Relaxed surfaces of SrNiO3 (C2/c)

Miller indices refer to the conventional cell with roughly a = 9.3 Å, b = 5.4 Å, c = 15.1 Å, beta = 115.3°. A slab's termination, or an adsorbate's site, needn't be the most stable one. Unless it was free, the lattice is the bulk crystal's, which may come from another functional.

A (110) slab (18 Ni, 54 O and 18 Sr atoms), relaxed in r2SCAN+rVV10+U with the first 30 atoms held:
90
Lattice="5.3614 0 0 0.2752 14.038 0 0 0 28.5318" pbc="T T F"
Sr 2.563 5.199 12.232
O 5.158 5.519 12.344
Sr 2.697 0.73 12.908
O 5.341 0.818 13.02
Sr 5.389 7.8 13.12
O 1.608 10.207 13.21
O 2.672 7.609 13.296
O 4.063 10.015 13.253
O 4.044 3.231 13.39
O 1.12 3.325 13.396
Ni 2.92 11.498 13.533
O 4.415 12.606 13.846
O 1.74 12.889 13.806
Ni 5.228 4.573 13.927
Ni 5.298 2.178 14.266
Ni 2.755 9.197 14.266
Ni 0.282 13.821 14.604
O 3.77 5.506 14.726
O 1.094 5.789 14.686
Ni 2.589 6.897 14.999
O 4.114 1.032 15.136
O 1.19 1.126 15.142
O 2.837 10.786 15.236
O 3.901 8.188 15.322
O 1.446 8.379 15.279
Sr 5.482 10.595 15.412
O 5.254 3.539 15.512
Sr 2.537 3.627 15.624
O 0.352 12.876 16.187
Sr 2.947 13.195 16.3
O 2.565 4.477 7.79
Sr 5.304 4.073 7.963
O 2.995 13.776 8.434
Sr 0.332 13.812 8.506
O 5.374 6.516 8.747
Sr 2.716 6.727 8.732
O 1.374 2.183 8.823
O 1.424 8.977 8.784
O 4.36 9.176 8.758
O 3.865 2.274 8.856
Ni 0.305 10.428 9.151
O 1.725 11.594 9.202
Ni 2.583 3.529 9.365
O 4.565 11.857 9.377
Ni 2.653 1.119 9.668
Ni 5.479 8.111 9.728
Ni 3.005 12.741 9.989
O 1.116 4.431 10.175
O 3.84 4.678 10.162
Ni 5.302 5.823 10.48
O 1.738 14.005 10.533
O 3.9 0.076 10.561
O 1.269 7.074 10.801
O 4.158 7.292 10.757
Sr 2.877 9.564 10.849
O 0.222 9.673 10.769
O 2.596 2.437 10.964
Sr 5.25 2.531 11.124
O 3.015 11.824 11.641
Sr 0.303 12.17 11.786
Sr 5.207 6.225 16.746
O 2.494 6.571 16.891
Sr 5.345 1.826 17.408
O 2.638 1.92 17.568
Sr 2.632 8.83 17.683
O 4.24 11.321 17.731
O 5.287 8.721 17.763
O 1.351 11.103 17.775
O 1.334 4.281 17.971
O 3.771 4.39 17.999
Ni 5.569 12.571 18.052
O 1.67 13.716 18.37
O 4.394 13.964 18.357
Ni 2.505 5.654 18.543
Ni 5.391 10.284 18.803
Ni 2.581 3.238 18.864
Ni 2.651 0.828 19.166
O 0.944 6.537 19.155
O 3.784 6.801 19.33
Ni 5.205 7.967 19.381
O 1.369 2.082 19.676
O 3.86 2.173 19.708
O 4.085 9.417 19.748
O 1.15 9.219 19.774
Sr 2.793 11.668 19.8
O 5.497 11.878 19.785
Sr 5.177 4.582 20.026
O 2.514 4.618 20.097
Sr 5.292 0.284 20.569
O 2.944 13.917 20.741

A (10-1) slab (18 Ni, 54 O and 18 Sr atoms), relaxed in r2SCAN+rVV10+U with the first 30 atoms held:
90
Lattice="5.3931 0 0 0 13.923 0 0 0 28.0633" pbc="T T F"
Sr 2.42 3.024 12.243
O 4.893 3.024 12.243
Sr 0.277 9.985 12.243
O 3.197 9.985 12.243
Sr 5.267 0.462 13.208
Sr 2.823 7.423 13.208
O 2.59 0.564 13.395
O 0.107 7.526 13.395
O 1.095 4.9 13.536
O 1.602 11.861 13.536
O 4.049 5.18 13.593
O 4.041 12.142 13.593
Ni 5.159 3.698 13.985
Ni 2.931 10.659 13.985
O 0.87 2.291 14.44
O 1.827 9.253 14.44
Ni 0 6.047 14.514
Ni 2.697 13.009 14.514
O 3.566 2.842 14.588
O 4.523 9.803 14.588
Ni 2.462 1.436 15.044
Ni 0.234 8.397 15.044
O 1.344 6.915 15.435
O 1.353 13.876 15.435
O 3.791 0.234 15.492
O 4.298 7.195 15.492
O 5.286 4.569 15.633
O 2.803 11.531 15.633
Sr 2.57 4.672 15.82
Sr 0.126 11.633 15.82
O 2.368 3.763 7.77
O 0.329 10.725 7.77
Sr 5.209 4.122 7.992
Sr 2.88 11.084 7.992
Sr 2.576 1.466 8.792
O 5.3 1.615 8.779
Sr 0.121 8.428 8.792
O 2.789 8.576 8.779
O 3.799 5.866 8.948
O 4.29 12.828 8.948
O 1.318 6.085 8.964
O 1.379 13.046 8.964
Ni 2.471 4.643 9.391
Ni 0.225 11.605 9.391
Ni 0.022 0.047 9.872
Ni 2.674 7.008 9.872
O 3.617 3.309 9.995
O 4.472 10.271 9.995
O 0.939 3.785 10.14
O 1.758 10.747 10.14
Ni 5.185 2.384 10.489
Ni 2.905 9.345 10.489
O 4.08 0.901 10.825
O 4.01 7.863 10.825
O 1.127 1.172 10.887
O 1.57 8.134 10.887
O 2.576 5.621 11.058
O 0.121 12.582 11.058
Sr 5.253 5.628 11.303
Sr 2.837 12.59 11.303
Sr 5.136 2.177 16.743
Sr 2.954 9.139 16.743
O 2.255 2.04 16.832
O 0.441 9.002 16.832
Sr 0.153 6.647 17.81
O 2.841 6.66 17.847
Sr 2.543 13.608 17.81
O 5.248 13.621 17.847
O 3.794 3.949 18.085
O 1.335 4.275 18.103
O 4.296 10.911 18.085
O 1.361 11.237 18.103
Ni 2.447 2.787 18.588
Ni 0.249 9.748 18.588
Ni 2.687 5.151 19.027
Ni 0.01 12.113 19.027
O 0.791 1.97 19.12
O 1.905 8.931 19.12
O 3.575 1.49 19.275
O 4.514 8.451 19.275
Ni 5.136 0.527 19.428
Ni 2.953 7.488 19.428
O 4.034 6.047 19.884
O 1.614 6.332 19.911
O 4.056 13.009 19.884
O 1.083 13.293 19.911
O 2.538 3.74 20.17
Sr 5.259 3.927 20.167
O 0.158 10.702 20.17
Sr 2.831 10.888 20.167

A (111) slab (18 Ni, 54 O and 18 Sr atoms), relaxed in r2SCAN+rVV10+U with the first 35 atoms held:
90
Lattice="5.3614 0 0 -2.4373 15.7916 0 0 0 27.4354" pbc="T T F"
O 4.114 3.839 11.677
O 1.19 3.931 11.657
Sr -0.15 9.342 11.729
O 2.445 9.681 11.745
Sr 2.676 12.088 11.833
O -0.04 11.956 12.056
Ni 0.042 13.756 12.53
O 0.125 15.556 13.003
Sr 2.769 15.424 13.227
O 0.077 2.04 13.314
Sr 2.672 2.378 13.33
O 1.331 7.789 13.402
O 3.769 7.881 13.382
Ni 2.515 9.23 13.532
Sr -0.015 5.255 13.659
O 2.629 5.371 13.741
O -1.266 13.263 13.734
O 1.189 13.092 13.831
O -1.618 10.612 13.91
Ni -0.124 11.763 13.892
O 1.057 10.352 14.029
Ni 2.585 7.032 14.544
O 4.113 3.713 15.059
Ni -0.067 2.302 15.197
O 1.428 3.453 15.178
O 3.982 0.973 15.257
O 2.542 8.693 15.347
O 1.076 0.801 15.354
Sr -0.176 8.81 15.43
Ni 2.655 4.835 15.556
O 1.402 6.184 15.706
O 3.839 6.275 15.686
Sr 2.499 11.687 15.758
O -0.267 12.025 15.774
Sr -0.036 14.432 15.862
O -0.13 7.223 7.664
Sr 2.587 6.989 8.004
O 2.641 9.685 7.955
Sr -0.068 9.534 8.145
Ni 2.716 11.513 8.447
O 2.799 13.239 8.681
O 0.195 15.645 9.255
O 4 5.439 9.388
O 1.159 5.493 9.367
Sr 0.057 13.13 9.432
Ni -0.115 6.856 9.473
Sr 2.831 15.636 9.502
O 1.338 10.981 9.644
O -0.038 2.985 9.699
O -1.409 10.897 9.745
Sr 2.671 2.972 9.761
O 1.203 8.192 9.831
Ni 2.587 9.527 9.834
O 3.868 8.124 9.886
Ni -0.068 4.671 10.483
O 1.362 1.309 10.977
O 4.009 1.201 11.099
Ni 0.164 15.741 11.128
O -1.139 14.384 11.234
O -0.1 6.327 11.313
O 1.347 14.26 11.279
Sr 2.57 6.53 11.423
Ni -0.008 2.486 11.523
O 2.605 14.292 16.005
Ni 5.13 0.304 16.563
O -0.144 2.105 17.035
Sr -0.014 4.69 17.285
Sr 2.478 1.791 17.371
O 2.809 4.285 17.355
O -1.407 10.136 17.427
O 1.06 10.221 17.411
Ni -0.206 11.586 17.607
O -0.124 7.699 17.68
Sr 2.598 7.713 17.686
O 1.397 15.503 17.716
Ni 2.527 14.035 17.774
O -1.532 15.35 17.786
O -1.735 12.613 18.004
O 1.117 12.871 18.036
Ni -0.148 9.366 18.574
O 1.401 6.035 18.852
Ni 2.634 4.773 19.139
O 4.204 5.673 19.335
Ni -0.055 7.106 19.363
O -0.193 11.002 19.38
Sr 2.455 10.951 19.381
O 3.035 2.966 19.605
O 1.693 3.293 19.592
O 4.056 8.417 19.644
O 1.113 8.546 19.61

A (11-1) slab (18 Ni, 54 O and 18 Sr atoms), relaxed in r2SCAN+rVV10+U with the first 43 atoms held:
90
Lattice="5.3614 0 0 -2.3737 13.7192 0 0 0 30.2983" pbc="T T F"
Sr 2.973 11.393 12.338
O 3.901 4.385 12.442
O 1.446 4.58 12.465
O -0.946 9.042 12.509
O 0.255 11.439 12.472
O 1.74 9.322 12.565
Sr -0.15 2.115 13.177
O 2.837 6.865 13.22
Sr 0.121 6.627 13.323
O 2.445 2.38 13.388
Ni 0.282 9.939 13.626
O -1.042 13.594 13.619
O 1.395 13.681 13.656
Ni 0.212 12.311 14.098
O -0.972 10.942 14.54
Ni 2.515 0.965 14.57
O 1.465 11.028 14.578
O 0.352 8.524 14.808
Sr 2.676 4.277 14.873
O -0.04 4.038 14.976
Sr 2.947 8.788 15.02
O 1.057 1.581 15.631
O 3.743 1.861 15.688
O 1.351 6.323 15.731
O 0.168 13.184 15.724
O -1.104 6.519 15.754
Sr 2.812 13.23 15.859
Ni -0.124 2.804 16.348
Ni 0.042 5.217 16.417
Ni 0.208 7.63 16.485
Sr 0.26 10.924 16.975
O 1.189 3.915 17.08
O 4.095 4.111 17.103
O 1.703 8.573 17.146
O 2.904 10.969 17.11
O -0.973 8.853 17.203
Sr 2.499 1.646 17.814
O 0.125 6.396 17.858
O -0.267 1.91 18.026
Sr 2.769 6.157 17.961
Ni 2.931 9.469 18.264
O 1.607 13.125 18.256
O -1.317 13.212 18.294
O 3.062 11.843 7.844
Sr 0.299 12.029 7.97
O -0.65 9.828 8.288
O -0.149 2.886 8.719
Sr 2.585 2.466 8.763
O 4.013 0.382 8.952
O 1.149 0.472 9.022
Ni 3.262 10.461 9.093
Ni 2.911 12.828 9.428
Ni -0.134 1.485 9.907
O 1.761 11.428 9.878
O -1.146 11.655 10.016
O 2.984 9.017 10.157
O 2.656 4.491 10.31
Sr -0.008 4.673 10.358
Sr 0.355 9.108 10.415
O 3.77 2.085 10.976
O 1.12 2.313 11.044
O 4.093 6.787 11.113
O 1.596 6.977 11.131
O 2.852 13.67 11.069
Sr 0.172 13.701 11.283
Ni 2.585 3.287 11.723
Ni 2.755 5.701 11.762
Ni 2.934 8.096 11.813
Ni 2.855 11.834 18.756
O 1.645 10.483 19.153
O -1.225 10.561 19.193
Ni 5.156 0.492 19.255
O 2.558 3.621 19.547
Sr -0.057 3.738 19.514
O 2.855 8.092 19.488
Sr 0.233 8.348 19.571
O 3.6 1.106 20.17
O 4.029 5.822 20.298
Sr 0.09 12.672 20.305
O 1.071 1.322 20.384
O 1.545 6.141 20.445
O 2.801 12.72 20.368
Ni 2.503 2.387 20.838
Ni 2.678 4.768 21.053
Ni 3.101 7.138 21.06
O 3.814 3.442 21.606
O 1.385 3.652 21.682
O -0.841 7.912 21.752
Sr 0.089 5.69 22.429
O 2.887 5.948 22.465
